Relaxed surfaces of Fe3Al4 (I4/mmm)

Miller indices refer to the conventional cell with roughly a = 3.0 Å, c = 19.7 Å. A slab's termination, or an adsorbate's site, needn't be the most stable one. Unless it was free, the lattice is the bulk crystal's, which may come from another functional.

A (001) slab (4 Al and 3 Fe atoms, net moment 4.2 μB), relaxed in RPBE with the first 4 atoms held:
7
Lattice="3.0463 0 0 0 3.0463 0 0 0 22.3794" pbc="T T F"
Al 0 0 5.812
Fe 1.523 1.523 7.11
Fe 0 0 8.457
Al 1.523 1.523 9.757
Al 0 0 11.439
Fe 1.523 1.523 12.801
Al 0 0 14.05

A (001) slab with N added as an adsorbate (16 Al, 12 Fe and 1 N atoms, net moment 15.5 μB), relaxed in RPBE with the first 16 atoms held:
29
Lattice="6.0925 0 0 0 6.0925 0 0 0 22.3794" pbc="T T F"
Al 0 0 5.812
Al 3.046 0 5.812
Al 0 3.046 5.812
Al 3.046 3.046 5.812
Fe 1.523 1.523 7.11
Fe 4.569 1.523 7.11
Fe 1.523 4.569 7.11
Fe 4.569 4.569 7.11
Fe 0 0 8.457
Fe 3.046 0 8.457
Fe 0 3.046 8.457
Fe 3.046 3.046 8.457
Al 1.523 1.523 9.757
Al 4.569 1.523 9.757
Al 1.523 4.569 9.757
Al 4.569 4.569 9.757
Al 3.093 3.093 11.466
Al 6.046 3.093 11.467
Al 3.093 6.046 11.467
Al 6.046 6.046 11.467
Fe 1.523 1.523 12.481
Fe 4.569 1.523 12.78
Fe 1.523 4.569 12.78
Fe 4.569 4.569 12.941
Al 0.138 0.138 14.094
Al 2.908 0.138 14.095
Al 0.138 2.908 14.095
Al 2.908 2.908 14.095
N 1.523 1.523 14.689

A (001) slab with O added as an adsorbate (16 Al, 12 Fe and 1 O atoms, net moment 16.2 μB), relaxed in RPBE with the first 16 atoms held:
29
Lattice="6.0925 0 0 0 6.0925 0 0 0 22.3794" pbc="T T F"
Al 0 0 5.812
Al 3.046 0 5.812
Al 0 3.046 5.812
Al 3.046 3.046 5.812
Fe 1.523 1.523 7.11
Fe 4.569 1.523 7.11
Fe 1.523 4.569 7.11
Fe 4.569 4.569 7.11
Fe 0 0 8.457
Fe 3.046 0 8.457
Fe 0 3.046 8.457
Fe 3.046 3.046 8.457
Al 1.523 1.523 9.757
Al 4.569 1.523 9.757
Al 1.523 4.569 9.757
Al 4.569 4.569 9.757
Al 3.046 3.094 11.415
Al 3.046 6.044 11.415
Al 0.001 3.074 11.488
Al 0.001 6.065 11.488
Fe 1.563 1.523 12.607
Fe 4.53 1.523 12.606
Fe 1.498 4.569 12.855
Fe 4.596 4.569 12.852
Al 3.047 0.015 13.999
Al 3.047 3.031 13.999
Al 0 0.125 14.196
Al 0 2.921 14.196
O 6.092 1.523 15.315
